Relaxed structures from a DFT study of the gas-phase protolysis Rh(C2H4)2Cp + HI → Rh(C2H4)2I + CpH

They can include metastable forms and fragments. Learned potentials proposed many of the starting structures.

A free molecule (4 C, 8 H, 1 I and 1 Rh atoms, singlet), relaxed in ωB97X-D3(BJ):
14
pbc="F F F"
Rh -1.014 0.237 -0.058
C 0.708 1.364 -0.25
H 1.442 1.145 0.531
H 0.437 2.42 -0.347
C 0.57 0.497 -1.359
H 0.194 0.885 -2.311
H 1.198 -0.396 -1.44
C -0.136 -0.827 1.551
H 0.847 -0.449 1.848
H -0.894 -0.808 2.345
C -0.276 -1.682 0.456
H -1.148 -2.345 0.377
H 0.592 -1.994 -0.13
I -2.519 1.954 -1.211

The products' complex (9 C, 14 H, 1 I and 1 Rh atoms, singlet), relaxed in ωB97X-D3(BJ):
25
pbc="F F F"
Rh -0.15 0.021 -0.212
C -0.07 2.268 -0.051
H 0.838 2.532 0.496
H -1.005 2.608 0.4
C -0.026 1.924 -1.386
H -0.915 1.976 -2.016
H 0.922 1.863 -1.926
C -2.382 0.156 -0.192
H -2.759 -0.767 -0.632
H -2.639 1.073 -0.729
C -1.954 0.187 1.119
H -1.993 -0.728 1.716
H -1.869 1.118 1.684
C 0.384 -1.902 0.557
H -0.339 -2.698 0.743
C 0.712 -0.894 1.524
H 0.292 -0.76 2.52
C 1.683 -0.044 0.911
H 2.107 0.858 1.352
C 1.917 -0.56 -0.397
H 2.602 -0.099 -1.111
C 1.579 -2.047 -0.379
H 2.393 -2.662 0.053
I -0.638 -0.982 -2.681
H 1.311 -2.441 -1.365
